Relaxed surfaces of Pd6Ge2S (P-62m)

Miller indices refer to the conventional cell with roughly a = 6.7 Å, c = 3.4 Å. A slab's termination, or an adsorbate's site, needn't be the most stable one. Unless it was free, the lattice is the bulk crystal's, which may come from another functional.

A (11-21) slab with H added as an adsorbate (Ge8HPd24S4), relaxed in r2SCAN with the first 20 atoms held:
37
Lattice="7.6134 0 0 -1.6499 7.4324 0 0 0 22.6127" pbc="T T F"
Ge 3.292 0.852 6.099
Ge 0.118 3.398 6.099
S 5.362 6.682 6.16
Pd 5.727 1.532 6.269
Pd 0.255 5.923 6.269
Pd 2.683 3.344 6.575
Pd 5.482 4.361 6.648
Pd 3.069 6.297 6.648
Pd 0.904 1.127 6.661
Ge 4.526 2.477 8.271
Ge 1.438 4.955 8.271
Pd 3.088 0.209 8.548
Pd -0.466 3.06 8.548
Pd 5.864 0.508 8.945
Pd 4.06 5.06 8.907
Pd -0.775 5.834 8.945
Pd 2.313 2.882 9.302
S 0.719 0.896 9.461
Ge 5.963 4.269 10.652
Ge 2.876 6.747 10.652
Pd 4.63 2.043 10.882
Pd 0.991 4.962 10.882
Pd 2.354 0.318 11.32
Pd -0.2 2.367 11.32
Pd 5.532 6.894 11.264
Pd 3.794 4.728 11.722
S 2.162 2.695 12.074
Ge 6.135 1.401 13.204
Pd 6.262 4.164 13.16
Ge 0.038 6.293 13.204
Pd 2.708 7.015 13.16
Pd 1.062 1.323 13.648
Pd 3.973 2.434 13.604
Pd 1.515 4.406 13.604
S 3.926 4.893 14.157
Pd 5.38 6.705 14.183
H 0.426 0.53 15.018

A (11-21) slab with H added as an adsorbate (Ge8HPd24S4), relaxed in r2SCAN with the first 20 atoms held:
37
Lattice="7.6134 0 0 -1.6499 7.4324 0 0 0 22.6127" pbc="T T F"
S 3.85 4.798 5.966
Pd 5.302 6.609 6.059
Pd 3.939 2.403 6.501
Pd 1.492 4.366 6.501
Pd 1.06 1.321 6.59
Ge 6.156 1.42 6.73
Ge 0.052 6.318 6.73
Pd 6.263 4.122 6.963
Pd 2.667 7.007 6.963
S 2.157 2.688 8.271
Pd 3.75 4.674 8.429
Pd 2.313 0.194 8.787
Pd -0.312 2.3 8.787
Pd 5.498 6.852 8.825
Pd 4.526 2.001 9.184
Pd 0.972 4.852 9.184
Ge 5.963 4.269 9.461
Ge 2.876 6.747 9.461
S 0.719 0.896 10.652
Pd 2.313 2.882 10.81
Pd 4.072 5.072 11.102
Pd 5.93 0.497 11.161
Pd -0.799 5.897 11.162
Pd 3.129 0.219 11.484
Pd -0.462 3.102 11.486
Ge 4.603 2.594 11.842
Ge 1.537 5.056 11.84
Pd 0.988 1.226 13.351
Pd 5.471 4.447 13.479
Pd 3.16 6.301 13.479
Pd 2.73 3.4 13.56
Pd 5.796 1.566 13.805
Pd 0.276 5.991 13.806
Ge 3.352 0.864 13.966
Ge 0.122 3.455 13.966
S 5.5 6.85 14.043
H 3.752 4.671 14.226

A (11-21) slab with H added as an adsorbate (Ge8HPd24S4), relaxed in r2SCAN with the first 20 atoms held:
37
Lattice="7.6134 0 0 -1.6499 7.4324 0 0 0 22.6127" pbc="T T F"
Ge 3.292 0.852 6.099
Ge 0.118 3.398 6.099
S 5.362 6.682 6.16
Pd 5.727 1.532 6.269
Pd 0.255 5.923 6.269
Pd 2.683 3.344 6.575
Pd 5.482 4.361 6.648
Pd 3.069 6.297 6.648
Pd 0.904 1.127 6.661
Ge 4.526 2.477 8.271
Ge 1.438 4.955 8.271
Pd 3.088 0.209 8.548
Pd -0.466 3.06 8.548
Pd 5.864 0.508 8.945
Pd 4.06 5.06 8.907
Pd -0.775 5.834 8.945
Pd 2.313 2.882 9.302
S 0.719 0.896 9.461
Ge 5.963 4.269 10.652
Ge 2.876 6.747 10.652
Pd 1.035 4.959 10.828
Pd 4.564 2.026 10.92
Pd -0.205 2.34 11.245
Pd 5.479 6.894 11.217
Pd 2.28 0.254 11.266
Pd 3.803 4.722 11.765
S 2.396 2.761 12.104
Pd 2.645 7.085 13.067
Ge 6.211 1.323 13.222
Pd 6.346 4.012 13.151
Ge 0.045 6.315 13.27
Pd 1.08 1.317 13.506
Pd 1.541 4.434 13.504
Pd 4.099 2.489 13.71
Pd 5.301 6.498 13.955
S 4.796 4.422 15.089
H 5.762 4.145 15.993
